Relaxed structures from a DFT study of Pd on Si's site paired with one Si vacancy in Pd2Si (P-62m)

They can include metastable forms and reference structures, such as a clean host or a free molecule. Learned potentials proposed many of the starting structures, and made any amorphous part.

A periodic cell (Pd145Si70), relaxed in r2SCAN:
215
Lattice="6.4714 -11.2088 0 -6.4714 -11.2088 0 0 0 -21.0072" pbc="T T T"
Pd -2.354 -18.289 -21.004
Si 3.24 -13.078 -20.987
Pd 0.852 -12.7 -20.995
Pd 4.759 -11.2 -20.988
Pd -2.365 -4.127 -20.988
Pd -1.235 -20.198 -19.268
Pd 1.936 -19.009 -19.277
Pd -0.693 -16.769 -19.273
Pd -1.284 -13.398 -19.255
Si -6.453 -11.207 -19.267
Pd -3.925 -11.218 -19.272
Si -0.001 -11.21 -19.265
Pd -1.272 -9.006 -19.288
Pd 1.976 -7.81 -19.271
Si -3.237 -5.608 -19.261
Pd -0.684 -5.648 -19.26
Si 3.227 -5.597 -19.271
Pd 1.94 -3.42 -19.262
Pd -1.27 -2.204 -19.256
Pd 1.988 -14.586 -19.243
Pd 2.551 -11.225 -19.248
Si 0.004 -18.684 -17.551
Si -0.003 -14.935 -17.558
Si -3.235 -13.069 -17.593
Si -3.243 -9.344 -17.595
Si 3.247 -9.334 -17.559
Si 0.012 -3.75 -17.559
Pd -2.36 -18.281 -17.545
Pd 1.511 -16.803 -17.528
Pd -2.391 -15.318 -17.509
Si 3.243 -13.068 -17.529
Pd -5.608 -12.697 -17.506
Pd 0.851 -12.681 -17.497
Pd -1.715 -11.192 -17.508
Pd 4.78 -11.201 -17.533
Pd -5.606 -9.731 -17.504
Pd 0.85 -9.72 -17.539
Si 0 -7.479 -17.546
Pd -2.398 -7.116 -17.53
Pd 1.53 -5.624 -17.497
Pd -2.349 -4.129 -17.524
Pd 1.924 -18.982 -15.775
Si -3.212 -16.834 -15.761
Pd -0.708 -16.82 -15.757
Pd 2.011 -14.599 -15.811
Pd -1.28 -13.408 -15.762
Pd 5.178 -13.382 -15.753
Pd -3.917 -11.2 -15.757
Si 0.008 -11.17 -15.762
Si 6.459 -11.212 -15.755
Pd 2.595 -11.145 -15.795
Pd 5.175 -8.986 -15.773
Pd 2.046 -7.887 -15.787
Pd -0.712 -5.68 -15.79
Si -3.238 -5.613 -15.782
Pd 1.928 -3.417 -15.753
Pd -1.222 -8.985 -15.734
Si -0.005 -14.939 -14.165
Si -3.243 -13.069 -14.236
Si -3.219 -9.327 -14.194
Si -0.018 -3.757 -14.165
Pd 0.844 -20.919 -14.066
Pd 0.917 -12.669 -14.127
Pd 1.511 -5.693 -14.104
Si -0.01 -18.634 -14.039
Pd -2.383 -18.284 -13.97
Pd 1.527 -16.735 -14.031
Pd -2.446 -15.305 -13.964
Si 3.29 -13.078 -14.04
Pd -5.591 -12.662 -13.956
Pd 4.788 -11.178 -13.977
Pd 0.909 -9.754 -13.988
Si 3.265 -9.334 -13.959
Si -0.03 -7.515 -14.018
Pd -2.447 -7.099 -13.991
Pd -2.35 -4.157 -14.032
Pd -1.695 -11.244 -13.95
Pd -0.699 -16.781 -12.265
Pd 2.117 -14.469 -12.264
Pd -0.766 -13.725 -12.253
Pd 5.141 -13.407 -12.279
Pd 2.566 -11.333 -12.257
Pd -1.143 -8.94 -12.289
Pd 1.406 -3.697 -12.252
Pd -1.197 -20.177 -12.238
Pd 1.68 -18.872 -12.249
Si 3.21 -16.792 -12.243
Si 0.044 -11.303 -12.237
Si -6.368 -11.138 -12.218
Pd 1.946 -7.788 -12.25
Pd -0.695 -5.755 -12.246
Si 3.147 -5.568 -12.229
Pd -3.752 -10.321 -12.123
Pd -3.294 -12.933 -11.93
Si -0.009 -18.614 -10.467
Pd -2.376 -18.275 -10.516
Pd 1.504 -16.674 -10.501
Pd -2.493 -15.267 -10.531
Pd -1.639 -11.211 -10.493
Pd 4.763 -11.191 -10.51
Pd 0.926 -9.76 -10.541
Si 3.271 -9.326 -10.544
Si -0.045 -7.513 -10.535
Pd -2.487 -7.162 -10.524
Pd -2.339 -4.155 -10.475
Pd 0.816 -1.484 -10.544
Pd 0.812 -20.92 -10.354
Si 3.277 -13.093 -10.448
Pd 0.912 -12.676 -10.366
Pd 1.499 -5.691 -10.389
Si -0.086 -14.903 -10.299
Si 0.003 -3.751 -10.318
Si -3.238 -9.406 -9.921
Pd 1.813 -18.899 -8.773
Pd -0.726 -16.767 -8.756
Pd -3.907 -11.456 -8.837
Pd -1.104 -8.895 -8.792
Si -3.222 -16.792 -8.744
Pd 2.026 -14.592 -8.681
Pd -1.258 -13.407 -8.679
Pd 5.161 -13.39 -8.722
Si -0.007 -11.164 -8.717
Pd 2.59 -11.133 -8.694
Pd 5.144 -9.015 -8.699
Pd 2.076 -7.906 -8.733
Pd -0.748 -5.714 -8.714
Si -3.248 -5.634 -8.719
Pd 1.862 -3.434 -8.704
Si 0.003 -0.048 -8.725
Si -3.214 -12.999 -7.058
Pd -5.489 -9.785 -7.062
Si 0.051 -18.749 -6.997
Pd -2.331 -18.267 -6.964
Pd 1.486 -16.792 -6.982
Pd -2.429 -15.3 -6.977
Si -0.038 -14.914 -6.964
Pd 0.876 -12.671 -6.974
Pd -1.739 -11.068 -7.022
Pd 0.856 -9.707 -6.967
Si -0.097 -7.499 -6.966
Pd -2.505 -7.185 -6.98
Pd 1.509 -5.688 -7.004
Pd -2.347 -4.141 -6.96
Si 0.021 -3.783 -6.966
Pd 0.854 -1.503 -6.977
Si 3.253 -13.077 -6.944
Pd 4.775 -11.208 -6.936
Si 3.257 -9.315 -6.946
Pd -1.143 -20.173 -5.255
Pd 1.966 -14.611 -5.256
Pd -1.355 -13.335 -5.269
Si -6.392 -11.183 -5.259
Si -0.048 -11.171 -5.261
Si -3.26 -5.658 -5.262
Pd 1.802 -18.968 -5.195
Pd -0.693 -16.733 -5.217
Pd -3.894 -11.364 -5.201
Pd 2.54 -11.165 -5.237
Pd -1.171 -8.921 -5.178
Pd 2.011 -7.839 -5.214
Pd -0.707 -5.723 -5.243
Si 3.219 -5.604 -5.238
Pd 1.885 -3.451 -5.23
Pd -1.247 -2.22 -5.234
Si -3.236 -9.345 -3.768
Si 3.242 -13.077 -3.558
Pd -2.347 -18.288 -3.499
Pd 1.517 -16.758 -3.468
Pd -2.408 -15.304 -3.504
Si -0.026 -14.921 -3.513
Si -3.246 -13.059 -3.464
Pd 0.845 -12.696 -3.535
Pd -1.706 -11.166 -3.473
Pd 4.771 -11.191 -3.541
Pd -5.569 -9.756 -3.461
Pd 0.892 -9.742 -3.455
Si 3.263 -9.332 -3.499
Pd -2.438 -7.108 -3.477
Pd 1.514 -5.639 -3.476
Pd -2.367 -4.14 -3.532
Si -0.004 -3.767 -3.489
Pd 0.822 -1.51 -3.466
Si 0.02 -18.677 -3.446
Si -0.017 -7.491 -3.443
Pd 2.027 -14.549 -1.751
Pd -1.266 -13.407 -1.761
Pd 5.124 -13.392 -1.753
Pd 2.571 -11.281 -1.754
Pd 5.2 -9.013 -1.753
Pd -0.709 -5.618 -1.753
Pd 1.898 -18.974 -1.731
Si -3.225 -16.813 -1.748
Pd -0.699 -16.77 -1.745
Si 3.232 -16.787 -1.745
Pd -3.921 -11.282 -1.736
Si 0.023 -11.224 -1.746
Si 6.447 -11.225 -1.746
Pd -1.228 -8.976 -1.731
Pd 2.017 -7.831 -1.737
Pd 1.944 -3.42 -1.745
Si -3.234 -9.343 -0.093
Si 0.018 -18.673 -0.01
Pd 1.52 -16.773 0.002
Pd -2.394 -15.308 -0.001
Si -0.01 -14.932 -0.016
Si -3.246 -13.066 -0.02
Pd -1.708 -11.205 -0.013
Pd -5.601 -9.737 -0.022
Pd 0.885 -9.74 -0.003
Si 3.251 -9.336 -0.002
Si -0.005 -7.49 -0.015
Pd -2.398 -7.091 -0.008
Pd 1.515 -5.621 -0.016
Si -0.002 -3.75 -0.019
Pd 0.836 -1.503 -0.003

A periodic cell (Pd145Si70), relaxed in r2SCAN:
215
Lattice="6.4714 -11.2088 0 -6.4714 -11.2088 0 0 0 -21.0072" pbc="T T T"
Si -0.006 -18.669 -20.999
Pd -2.364 -18.275 -20.972
Pd 1.501 -16.802 -21.004
Pd 4.768 -11.246 -20.979
Pd 0.819 -9.734 -20.979
Si 3.23 -9.351 -20.962
Pd -2.362 -7.103 -21.002
Si -3.22 -13.071 -20.814
Si -3.262 -16.753 -19.257
Si 3.24 -16.79 -19.285
Pd 1.958 -14.595 -19.277
Pd -1.159 -13.482 -19.26
Si -6.398 -11.237 -19.256
Pd 2.538 -11.198 -19.253
Pd -3.875 -11.06 -19.278
Pd 5.182 -9.02 -19.291
Pd -4.489 -7.809 -19.296
Pd 1.94 -7.821 -19.277
Pd -0.688 -5.555 -19.293
Pd 1.816 -3.46 -19.307
Pd -0.725 -16.673 -19.231
Si -0.045 -11.245 -19.166
Pd -1.353 -9.095 -19.207
Pd -1.121 -2.257 -19.249
Pd 0.832 -20.89 -17.563
Si -0.015 -18.659 -17.611
Pd 4.791 -11.223 -17.571
Si -0.005 -7.515 -17.555
Pd 4.076 -7.087 -17.585
Pd -2.374 -7.05 -17.551
Pd 1.525 -16.82 -17.54
Pd 4.072 -15.304 -17.525
Pd -2.47 -15.235 -17.455
Si 0.002 -14.928 -17.532
Si 3.225 -13.057 -17.492
Pd -5.461 -12.675 -17.457
Pd 0.895 -12.656 -17.47
Pd 0.834 -9.76 -17.483
Si 3.209 -9.364 -17.508
Si -3.196 -9.344 -17.506
Pd 1.502 -5.654 -17.543
Si 0.001 -3.722 -17.538
Pd -1.727 -11.305 -17.347
Si -3.194 -13.047 -16.488
Si -0.011 -22.385 -15.78
Pd -0.677 -16.96 -15.807
Pd 1.913 -14.652 -15.765
Pd 5.174 -13.392 -15.799
Pd 2.609 -11.175 -15.818
Pd 5.181 -8.992 -15.823
Pd -1.196 -8.856 -15.818
Pd -4.463 -7.831 -15.766
Pd 1.996 -7.832 -15.817
Si -3.237 -5.606 -15.77
Si 3.231 -5.641 -15.777
Pd -0.691 -5.526 -15.765
Pd -0.988 -13.614 -15.749
Pd -3.976 -10.89 -15.746
Pd 1.714 -3.563 -15.742
Pd -1.533 -11.073 -14.218
Si 3.239 -13.048 -14.078
Pd 0.941 -12.615 -14.081
Pd 0.88 -9.732 -14.102
Si 3.21 -9.36 -14.07
Pd 0.769 -20.88 -13.991
Si -0.018 -18.666 -13.992
Pd 1.521 -16.838 -13.997
Pd -2.321 -15.513 -13.984
Pd 4.063 -15.301 -14.01
Si 0.048 -14.951 -14.01
Pd -3.194 -13.055 -13.966
Pd 4.747 -11.18 -14.023
Si -3.183 -9.321 -14.031
Si 0 -7.528 -14.049
Pd -2.356 -7.056 -13.994
Pd 4.08 -7.14 -14.014
Pd 1.523 -5.717 -14.004
Si -0.032 -3.744 -13.993
Pd 0.702 -1.432 -13.968
Si 0.019 -11.2 -12.352
Pd -0.963 -13.546 -12.271
Pd -3.926 -10.874 -12.26
Pd -1.218 -8.995 -12.272
Pd 1.718 -3.585 -12.256
Pd -0.678 -16.976 -12.198
Si 3.236 -16.802 -12.244
Pd 1.918 -14.621 -12.249
Pd 5.048 -13.345 -12.216
Si 6.422 -11.161 -12.23
Pd 2.561 -11.137 -12.246
Pd 5.122 -9.013 -12.195
Pd 2 -7.883 -12.22
Pd -4.453 -7.842 -12.239
Si 3.227 -5.68 -12.233
Pd -0.687 -5.525 -12.247
Si -3.223 -13.078 -11.476
Pd -2.442 -15.242 -10.581
Pd -5.5 -12.672 -10.59
Pd -1.739 -11.327 -10.569
Pd 0.811 -20.896 -10.464
Pd 1.533 -16.825 -10.479
Pd 4.078 -15.327 -10.479
Si 0.012 -14.94 -10.476
Pd 0.914 -12.651 -10.481
Pd 0.82 -9.753 -10.472
Si 3.211 -9.353 -10.455
Si -3.222 -9.343 -10.467
Si -0.009 -7.512 -10.471
Pd -2.352 -7.084 -10.502
Pd 1.509 -5.675 -10.474
Si -0.004 -3.734 -10.487
Si -0.015 -18.664 -10.423
Si 3.252 -13.071 -10.438
Pd 4.759 -11.209 -10.429
Pd 4.075 -7.091 -10.419
Si -3.256 -16.748 -8.757
Pd -0.717 -16.676 -8.778
Si -6.41 -11.237 -8.754
Si -0.041 -11.247 -8.754
Pd -1.372 -9.093 -8.769
Pd -1.133 -2.254 -8.775
Pd 1.962 -14.604 -8.729
Pd -1.151 -13.508 -8.729
Pd 2.537 -11.179 -8.709
Pd -3.904 -11.075 -8.73
Pd 5.19 -9.014 -8.705
Pd -4.477 -7.821 -8.732
Pd 1.943 -7.823 -8.714
Si -3.224 -5.612 -8.734
Pd -0.688 -5.603 -8.726
Pd 1.823 -3.456 -8.736
Si -3.233 -13.08 -7.186
Pd 0.836 -20.919 -6.972
Si -0.006 -18.671 -6.99
Pd -2.362 -18.266 -7.027
Pd 1.508 -16.812 -7.01
Pd -2.429 -15.303 -6.987
Si -0.015 -14.931 -6.959
Si 3.247 -13.082 -6.974
Pd -5.562 -12.668 -6.98
Pd 0.884 -12.679 -6.967
Pd -1.713 -11.268 -6.989
Pd 4.773 -11.252 -7.021
Pd 0.813 -9.721 -7.005
Si -3.24 -9.363 -6.959
Si 3.233 -9.342 -7.025
Si -0.009 -7.48 -6.969
Pd -2.371 -7.103 -6.99
Pd 1.522 -5.633 -6.967
Pd -2.368 -4.11 -7
Si 0.022 -3.733 -6.96
Pd -0.696 -16.768 -5.256
Si 3.232 -16.81 -5.252
Pd 2.561 -11.145 -5.264
Pd 5.133 -9.028 -5.274
Pd 2.018 -7.852 -5.263
Si 0 -22.414 -5.245
Pd 1.95 -19 -5.249
Pd 1.973 -14.616 -5.249
Pd -1.236 -13.446 -5.222
Pd -3.917 -11.154 -5.22
Si -0.001 -11.211 -5.242
Pd -1.322 -9.041 -5.245
Pd -0.699 -5.608 -5.241
Si 3.236 -5.611 -5.244
Pd 1.916 -3.423 -5.214
Pd -1.22 -2.226 -5.247
Pd 0.814 -20.901 -3.501
Si 0 -18.66 -3.497
Pd -2.356 -18.292 -3.506
Pd 1.516 -16.802 -3.497
Pd -2.397 -15.331 -3.494
Si -0.003 -14.928 -3.498
Si -3.233 -13.08 -3.489
Si 3.253 -13.082 -3.499
Pd -5.595 -12.669 -3.491
Pd 0.901 -12.673 -3.503
Pd -1.703 -11.234 -3.49
Pd 4.758 -11.226 -3.505
Pd 0.842 -9.712 -3.507
Si -3.253 -9.35 -3.5
Si 3.239 -9.342 -3.508
Si -0.018 -7.484 -3.503
Pd -2.39 -7.097 -3.501
Pd 1.519 -5.657 -3.494
Pd -2.371 -4.118 -3.495
Si 0.019 -3.742 -3.492
Pd 1.96 -14.608 -1.751
Pd -1.218 -13.446 -1.774
Si 0.015 -11.203 -1.755
Si 6.46 -11.193 -1.752
Pd -3.914 -11.127 -1.774
Pd -1.297 -9.027 -1.753
Pd -0.702 -5.616 -1.756
Si 3.243 -5.622 -1.752
Pd 1.92 -3.426 -1.777
Pd -1.233 -2.21 -1.751
Pd 1.96 -19.004 -1.745
Pd -0.698 -16.784 -1.742
Si 3.231 -16.815 -1.745
Pd 2.561 -11.139 -1.743
Pd 5.123 -9.03 -1.731
Pd 2.031 -7.873 -1.738
Si 0.018 -3.73 -0.057
Pd 0.833 -20.916 -0.023
Pd -2.42 -15.297 -0.014
Pd 4.095 -15.305 -0.015
Si -0.013 -14.915 -0.027
Si 3.24 -13.07 -0.004
Pd -5.551 -12.659 -0.03
Pd 0.882 -12.66 -0.017
Pd -1.694 -11.257 -0.011
Si -3.231 -9.357 -0.034
Si -0.006 -7.493 -0.016
Pd 1.519 -5.648 -0.043

A periodic cell (Pd145Si70), relaxed in r2SCAN:
215
Lattice="6.4714 -11.2088 0 -6.4714 -11.2088 0 0 0 -21.0072" pbc="T T T"
Pd -2.357 -18.282 -21
Si 3.258 -13.076 -20.977
Pd 4.77 -11.227 -20.961
Pd 0.86 -9.737 -20.985
Si 3.248 -9.345 -20.975
Si -0.015 -7.509 -21.001
Pd -2.339 -4.113 -20.986
Si -3.246 -13.065 -20.829
Pd -3.899 -11.039 -19.368
Pd -1.256 -20.197 -19.271
Pd 1.929 -18.998 -19.317
Si -3.24 -16.767 -19.256
Pd -0.733 -16.696 -19.256
Pd 2.007 -14.589 -19.271
Pd -1.189 -13.488 -19.336
Pd -1.352 -9.097 -19.25
Pd 2 -7.843 -19.269
Pd -0.701 -5.673 -19.284
Si -3.235 -5.609 -19.274
Pd 1.82 -3.46 -19.33
Si -6.404 -11.232 -19.242
Si -0.064 -11.234 -19.243
Pd 2.56 -11.199 -19.242
Pd -1.141 -2.215 -19.196
Pd 0.86 -20.911 -17.568
Si 0.011 -18.652 -17.564
Si -0.057 -14.939 -17.607
Pd 0.867 -12.677 -17.574
Si -3.211 -9.383 -17.588
Pd 1.511 -5.668 -17.573
Si 0.039 -3.704 -17.604
Pd -2.357 -18.28 -17.527
Pd 1.511 -16.791 -17.545
Pd -2.516 -15.193 -17.495
Si 3.271 -13.09 -17.533
Pd -1.827 -11.393 -17.466
Pd 4.788 -11.19 -17.512
Pd 0.832 -9.725 -17.525
Si 3.242 -9.334 -17.53
Si -0.046 -7.505 -17.543
Pd -2.429 -7.129 -17.528
Pd -2.341 -4.148 -17.514
Pd -5.334 -12.629 -17.443
Pd -1.163 -2.214 -15.85
Pd -1.191 -20.16 -15.774
Pd -0.72 -16.72 -15.79
Pd 1.977 -14.581 -15.832
Pd -1.013 -13.578 -15.787
Si -3.289 -13.004 -15.771
Si -6.388 -11.154 -15.779
Si -0.048 -11.232 -15.787
Pd 2.545 -11.241 -15.836
Pd -1.291 -9.043 -15.757
Pd 1.996 -7.825 -15.798
Pd -0.684 -5.745 -15.779
Si -3.252 -5.65 -15.784
Si 3.22 -5.581 -15.791
Pd 1.66 -3.597 -15.795
Pd 1.829 -18.971 -15.747
Pd -3.876 -10.715 -15.66
Pd -2.528 -15.188 -14.078
Si 3.258 -13.095 -14.099
Pd -5.449 -12.679 -14.132
Pd 4.769 -11.241 -14.125
Pd 0.91 -9.759 -14.077
Si 3.263 -9.344 -14.131
Si -0.017 -7.514 -14.052
Pd -2.355 -4.12 -14.127
Si 0 -18.621 -13.995
Pd -2.365 -18.267 -14.045
Pd 1.514 -16.724 -14.038
Si -0.062 -14.938 -13.997
Pd 0.896 -12.685 -14.044
Pd -1.746 -11.375 -13.993
Pd -2.413 -7.117 -13.98
Pd 1.52 -5.672 -14.004
Si 0.024 -3.705 -13.994
Pd 0.792 -20.899 -13.887
Si -3.232 -9.397 -13.622
Pd -1.24 -2.225 -12.356
Pd 1.846 -18.883 -12.29
Si -3.247 -16.768 -12.293
Pd -0.739 -16.711 -12.304
Si 3.251 -16.721 -12.3
Pd 2.078 -14.518 -12.287
Pd -3.986 -11.298 -12.257
Si 0.047 -11.273 -12.312
Pd 2.593 -11.285 -12.303
Pd 4.957 -9.1 -12.309
Pd -1.132 -9.012 -12.343
Pd 1.986 -7.844 -12.288
Pd -0.674 -5.441 -12.291
Si -0.047 -0.082 -12.313
Pd -1.072 -13.597 -12.225
Pd 1.816 -3.47 -12.218
Si -3.256 -13.076 -10.741
Si -0.012 -7.511 -10.659
Pd 0.658 -20.95 -10.6
Si -0.003 -18.646 -10.638
Pd 1.524 -16.712 -10.559
Pd -1.592 -11.348 -10.59
Pd 0.903 -9.781 -10.567
Pd -2.339 -6.924 -10.586
Pd -2.355 -18.284 -10.539
Pd -2.44 -15.311 -10.486
Pd 4.111 -15.291 -10.473
Si 3.246 -13.081 -10.459
Pd 4.74 -11.26 -10.489
Si 3.253 -9.347 -10.499
Pd 1.512 -5.689 -10.492
Pd 0.787 -1.507 -10.527
Si -0.034 -14.918 -10.412
Pd 0.913 -12.691 -10.448
Pd -3.24 -9.343 -10.37
Si 0.011 -3.779 -10.444
Pd 1.628 -18.836 -8.779
Pd -0.687 -16.795 -8.769
Si 3.212 -16.825 -8.756
Pd -3.89 -11.613 -8.783
Si -6.447 -11.213 -8.755
Pd -0.953 -8.807 -8.77
Pd 2.032 -7.887 -8.753
Si 3.228 -5.635 -8.755
Pd 1.983 -14.604 -8.712
Pd -1.251 -13.426 -8.709
Si 0.003 -11.175 -8.749
Pd 2.563 -11.148 -8.707
Pd 5.144 -9.028 -8.721
Pd -0.694 -5.603 -8.707
Pd 1.88 -3.444 -8.745
Pd -1.268 -2.215 -8.696
Si -3.24 -9.354 -8.04
Pd -5.462 -9.755 -7.058
Pd -2.495 -7.212 -7.053
Si 0.006 -18.694 -6.953
Pd -2.358 -18.282 -6.983
Pd 1.506 -16.764 -6.967
Pd -2.403 -15.334 -7.009
Si -0.029 -14.918 -6.972
Si -3.224 -13.076 -6.957
Si 3.246 -13.081 -6.998
Pd 0.857 -12.68 -6.989
Pd 4.786 -11.211 -6.971
Pd -1.764 -11.069 -7.049
Si 3.27 -9.335 -6.95
Pd 1.528 -5.646 -6.99
Pd -2.38 -4.15 -6.975
Si 0 -3.777 -6.968
Pd 0.834 -1.511 -6.965
Pd 0.886 -9.738 -6.947
Si -0.025 -7.478 -6.945
Pd -1.151 -20.187 -5.286
Pd -1.35 -13.337 -5.286
Si -6.408 -11.199 -5.26
Si -0.038 -11.189 -5.261
Pd 2.557 -11.225 -5.253
Si -3.256 -5.657 -5.257
Pd -0.73 -5.739 -5.282
Pd 1.811 -18.958 -5.204
Si -3.233 -16.808 -5.239
Pd -0.691 -16.759 -5.228
Pd 1.978 -14.593 -5.244
Pd -3.897 -11.37 -5.198
Pd -1.181 -8.923 -5.204
Pd 2.001 -7.83 -5.233
Pd 1.942 -3.422 -5.235
Pd -1.265 -2.226 -5.247
Si -3.241 -9.356 -3.67
Pd 4.771 -11.202 -3.554
Si 0.021 -18.674 -3.451
Pd -2.347 -18.3 -3.52
Pd 1.52 -16.756 -3.467
Pd -2.397 -15.305 -3.499
Si -0.015 -14.92 -3.502
Si 3.247 -13.085 -3.546
Pd 0.856 -12.692 -3.527
Pd -1.699 -11.18 -3.481
Pd -5.593 -9.743 -3.479
Pd 0.889 -9.748 -3.496
Si 3.256 -9.344 -3.53
Si -0.021 -7.501 -3.462
Pd -2.435 -7.114 -3.482
Pd 1.501 -5.645 -3.511
Pd -2.354 -4.148 -3.53
Si 0.001 -3.761 -3.505
Pd 0.824 -1.505 -3.471
Si -3.245 -13.06 -3.419
Pd -0.707 -16.783 -1.754
Pd 2.051 -14.548 -1.753
Pd -1.232 -13.429 -1.766
Pd 5.136 -13.392 -1.759
Pd -3.925 -11.223 -1.752
Si 0.042 -11.211 -1.756
Pd 2.586 -11.208 -1.757
Si 6.43 -11.217 -1.758
Pd 5.126 -9.04 -1.762
Pd 2.028 -7.864 -1.76
Pd -0.705 -5.635 -1.757
Si 3.229 -5.627 -1.769
Pd 1.901 -3.447 -1.768
Pd 1.908 -18.972 -1.737
Si 3.242 -16.788 -1.74
Pd -1.228 -8.989 -1.745
Pd 0.809 -20.918 -0.058
Si -0.017 -14.914 -0.056
Si -3.251 -9.355 -0.121
Si 0.022 -3.751 -0.057
Si 0.001 -18.654 -0.015
Pd 1.506 -16.762 -0.008
Pd -2.434 -15.309 -0.036
Pd -5.605 -12.681 -0.03
Pd 0.896 -12.669 -0.012
Pd -1.695 -11.24 -0.045
Pd -2.394 -7.112 -0.014
Pd 1.518 -5.673 -0.032
